Relaxed structures: amorphous Fe62B20Mo10W8

A learned potential made each cell by melting and quenching, and DFT then relaxed it at 0 K.

A cell of the glass, with its volume free (20 B, 62 Fe, 10 Mo and 8 W atoms), relaxed in r2SCAN:
100
Lattice="10.4236 0 0 0 10.4236 0 0 0 10.4236" pbc="T T T"
Fe 6.684 3.109 0.002
B 0.465 4.584 0.183
Fe 6.539 7.048 0.208
Fe 1.274 6.415 0.595
Fe 8.907 6.51 0.667
Fe 6.764 0.55 1.037
Fe 2.279 3.757 0.97
B 4.738 0.171 1.158
B 9.19 0.265 1.21
Fe 4.605 2.243 1.167
B 0.185 3.207 1.187
Fe 0.792 1.265 1.338
W 5.291 4.917 1.316
B 4.96 7.254 1.431
Fe 0.208 8.91 1.471
Fe 8.844 2.251 1.595
Fe 8.169 8.783 1.576
B 3.13 5.594 1.781
Fe 2.825 7.791 1.802
Fe 2.744 10.18 1.906
Fe 7.759 4.734 2.01
B 2.825 1.864 2.269
Mo 10.185 5.008 2.407
Fe 5.687 9.007 2.498
Fe 6.505 2.763 2.609
Fe 6.93 6.897 2.609
B 0.6 7.164 2.596
B 9.177 7.155 2.736
Fe 7.758 0.395 3.106
Fe 1.112 2.843 3.118
Mo 3.789 3.78 3.156
Fe 10.276 0.281 3.287
W 4.938 0.971 3.338
W 4.372 6.693 3.461
W 1.954 5.718 3.713
Fe 1.729 8.672 3.776
Mo 8.727 2.878 3.926
Fe 6.136 4.832 4.022
Fe 8.396 8.556 4.23
Fe 2.423 0.825 4.342
Fe 8.316 5.717 4.313
Fe 4.013 9.328 4.455
B 6.879 1.638 4.578
Fe 10.327 7.094 4.665
Fe 0.146 4.359 4.912
Fe 6.336 10.033 4.966
Mo 6.108 7.487 5.147
Fe 0.383 1.841 5.233
Fe 2.309 3.342 5.206
Mo 5.085 2.875 5.263
Fe 8.69 0.624 5.37
Fe 3.996 5.263 5.538
Fe 2.951 7.617 5.681
W 0.368 9.627 5.652
Fe 7.42 3.224 5.871
B 8.288 6.922 5.935
B 9.413 3.045 6.179
B 2.696 9.756 6.186
Fe 4.182 0.995 6.524
Fe 9.217 5.161 6.588
Mo 6.569 5.374 6.75
Mo 1.586 5.779 6.669
B 4.663 6.88 6.697
Fe 7.722 8.727 6.713
Fe 1.841 1.181 7.133
Fe 9.94 7.451 7.123
Mo 5.045 9.171 7.145
W 7.025 0.793 7.221
Fe 3.252 3.445 7.226
Fe 0.717 3.515 7.297
Fe 9.864 1.438 7.472
Fe 1.327 8.854 7.755
W 5.77 3.082 7.931
Fe 4.281 5.335 7.983
Fe 8.481 3.425 8.124
Fe 9.327 9.681 8.06
Fe 3.255 7.474 8.179
B 3.644 1.821 8.409
Fe 5.79 7.213 8.443
Fe 3.154 10.125 8.494
Fe 8.028 6.297 8.682
B 1.274 6.938 8.707
B 2.258 2.763 8.872
Fe 10.211 5.451 8.861
Fe 2.07 4.873 9.096
Fe 7.177 9.12 9.249
Mo 5.403 0.849 9.319
B 5.901 5.102 9.325
Fe 0.598 0.086 9.637
Mo 8.349 1.261 9.555
Fe 0.4 2.679 9.573
Fe 10.059 7.941 9.606
Fe 4.136 3.578 9.717
Fe 2.066 8.552 10.083
Fe 3.784 6.318 10.244
W 4.628 8.881 10.247
B 9.064 9.678 10.232
Fe 2.805 1.247 10.348
Fe 8.947 3.992 10.392
B 7.283 5.145 10.417

A cell of the glass, with its volume free (20 B, 62 Fe, 10 Mo and 8 W atoms), relaxed in r2SCAN:
100
Lattice="10.4128 0 0 0 10.4128 0 0 0 10.4128" pbc="T T T"
B 0.035 1.323 0.056
B 10.371 5.631 0.228
Mo 0.311 9.615 0.201
Fe 2.027 7.432 0.275
Fe 8.309 3.999 0.421
Fe 8.19 0.46 0.59
Fe 8.46 6.271 0.693
Fe 8.47 8.625 0.68
Fe 4.348 8.434 1.148
Fe 1.721 1.21 1.279
Fe 1.78 5.33 1.269
Fe 4.113 6.003 1.434
Fe 4.12 0.693 1.58
W 9.511 2.23 1.808
Fe 6.658 7.452 1.835
Fe 0.133 7.312 1.852
Fe 2.262 9.342 1.9
W 6.607 2.204 2.022
Fe 3.935 3.261 2.04
Mo 6.404 9.957 2.145
Fe 10.001 4.893 2.237
Mo 6.233 5.038 2.178
W 1.42 3.239 2.709
Fe 0.118 9.849 2.689
B 8.234 5.959 2.762
B 2.84 4.964 2.897
Fe 2.412 7.216 2.921
Mo 8.649 8.182 3.29
B 0.268 1.338 3.399
Fe 4.967 7.503 3.482
W 8.07 3.742 3.631
Fe 2.35 1.019 3.731
Fe 3.965 9.614 3.654
W 8.427 0.62 3.783
Fe 4.821 1.522 3.818
B 1.864 9.235 3.974
Fe 5.485 3.689 4.089
Fe 4.092 5.56 4.22
Fe 1.317 5.399 4.331
Fe 6.893 6.295 4.367
Fe 9.239 5.816 4.646
Fe 6.636 8.936 4.55
Fe 10.348 2.833 4.817
Fe 3.054 3.346 4.828
Mo 0.3 7.95 4.906
Fe 0.304 0.11 5.056
Fe 2.923 7.565 5.207
B 4.676 8.6 5.317
Fe 7.048 2.079 5.426
B 8.249 7.595 5.437
B 3.543 1.323 5.522
B 8.786 9.339 5.541
Fe 5.249 0.123 5.634
B 7.403 0.046 5.796
Fe 6.623 4.458 5.9
B 4.628 4.585 5.919
Fe 2.601 9.823 5.905
B 1.404 3.918 5.995
Fe 5.163 6.761 6.231
Fe 1.683 1.752 6.334
Fe 8.828 3.785 6.412
Fe 4.881 2.638 6.472
Mo 2.816 5.503 6.722
Fe 0.141 5.568 6.665
Mo 9.076 1.13 6.876
Fe 7.083 8.695 7.02
Fe 7.651 6.079 7.103
Fe 9.41 7.67 7.151
Fe 1.63 7.617 7.311
Fe 0.386 9.628 7.324
Fe 4.621 8.97 7.351
Fe 6.395 0.638 7.553
Fe 0.354 3.319 7.68
Fe 3.904 0.866 7.853
B 2.699 9.418 7.941
Fe 2.775 3.295 7.954
Fe 5.229 5.039 7.985
Mo 7.078 3.105 8.214
B 5.881 7.321 8.15
B 4.751 2.771 8.581
Fe 8.685 9.646 8.686
W 1.401 0.985 8.777
Fe 9.293 5.067 8.806
Mo 3.743 7.314 8.927
Fe 1.331 5.622 8.958
B 7.595 0.986 9.079
Fe 7.807 7.31 9.096
B 1.589 8.86 9.058
Fe 9.259 2.291 9.219
B 7.237 5.209 9.306
Fe 10.241 7.471 9.391
W 6.127 9.175 9.665
Fe 3.425 4.809 9.752
Fe 5.577 1.179 9.972
Fe 3.261 9.955 9.981
Fe 3.353 2.253 10.14
Fe 5.797 6.487 10.204
B 7.373 2.24 10.321
W 0.864 3.445 10.32
Mo 5.679 3.847 10.366

A cell of the glass, with its volume free (20 B, 62 Fe, 10 Mo and 8 W atoms), relaxed in r2SCAN:
100
Lattice="10.3991 0 0 0 10.3991 0 0 0 10.3991" pbc="T T T"
Fe 6.771 5.229 0.138
Mo 7.433 1.191 0.277
Mo 5.375 2.785 0.712
Mo 8.524 7.054 0.656
Fe 10.064 1.097 0.795
Fe 2.665 2.792 0.795
Fe 6.501 8.932 0.775
B 3.4 6.973 0.974
Fe 1.396 7.341 1.146
Fe 4.312 5.102 1.215
Fe 8.271 3.553 1.293
Fe 1.879 5.012 1.348
Fe 0.096 9.184 1.305
W 2.163 0.131 1.396
Fe 4.106 8.763 1.612
Fe 9.927 5.339 1.826
Fe 5.608 0.357 1.905
B 3.817 1.593 2.011
Fe 8.364 9.701 2.191
B 8.62 1.599 2.337
B 6.92 2.213 2.27
Mo 5.922 6.839 2.285
Mo 0.141 2.852 2.526
Fe 6.204 4.215 2.543
B 7.886 5.563 2.509
B 1.022 6.37 2.951
Fe 3.647 3.814 3.118
Fe 3.196 6.534 3.08
Fe 10.137 7.977 3.23
Fe 2.013 8.662 3.277
Fe 2.203 2.024 3.443
Fe 0.455 0.203 3.522
Fe 5.251 2.093 3.492
B 4.129 8.306 3.629
Fe 3.72 0.133 3.674
Fe 7.214 0.744 3.709
B 4.901 5.401 3.652
Fe 7.844 7.58 3.687
Fe 5.929 9.241 3.722
Fe 8.116 3.266 3.788
Fe 1.473 4.567 3.883
B 9.244 1.425 4.066
W 9.573 5.485 4.346
Fe 6.952 5.41 4.476
Fe 8.732 9.59 4.775
Fe 1.325 6.814 4.948
B 3.754 2.364 4.995
Fe 5.358 7.095 4.983
Fe 5.385 3.789 5.096
Fe 0.041 2.897 5.212
B 9.595 7.615 5.246
B 2.266 3.222 5.329
W 3.487 5.482 5.512
Fe 0.881 9.04 5.453
Fe 2.243 0.915 5.613
Fe 7.892 1.74 5.634
W 3.56 8.904 5.72
Mo 5.247 0.916 5.853
Fe 7.756 6.887 6.141
Fe 6.626 9.056 6.051
Fe 10.038 0.734 6.17
Fe 8.323 4.288 6.262
Fe 1.313 4.685 6.641
Fe 6.478 2.923 6.971
Fe 3.711 3.183 7.034
Fe 9.997 6.408 7.032
B 8.957 2.4 7.2
Mo 9.34 8.877 7.208
W 5.924 5.338 7.283
Fe 1.2 2.259 7.376
W 1.916 7.21 7.361
Fe 7.588 0.501 7.712
B 3.34 5.307 7.72
W 4.45 7.427 7.726
Fe 1.285 9.964 7.75
Fe 5.109 9.833 7.794
Fe 3.297 0.811 7.857
Fe 9.944 3.974 8.117
Fe 8.191 5.727 8.485
Fe 5.522 1.687 8.612
Mo 6.946 7.968 8.558
Fe 9.793 1.204 8.748
B 9.153 7.404 8.907
Fe 2.128 3.938 9.031
Mo 7.648 3.2 9.057
Fe 4.612 4.309 9.199
B 3.684 2.404 9.308
Fe 0.564 8.074 9.363
B 6.436 10.074 9.368
Fe 1.773 1.364 9.571
Fe 0.307 5.78 9.638
Fe 2.704 6.166 9.595
Mo 2.883 8.915 9.645
B 5.112 8.873 9.628
W 8.767 9.484 9.822
B 0.691 10.07 9.883
B 8.936 4.788 10.158
Fe 5.094 6.878 10.182
Fe 4.361 0.506 10.281
Fe 0.09 3.349 10.389
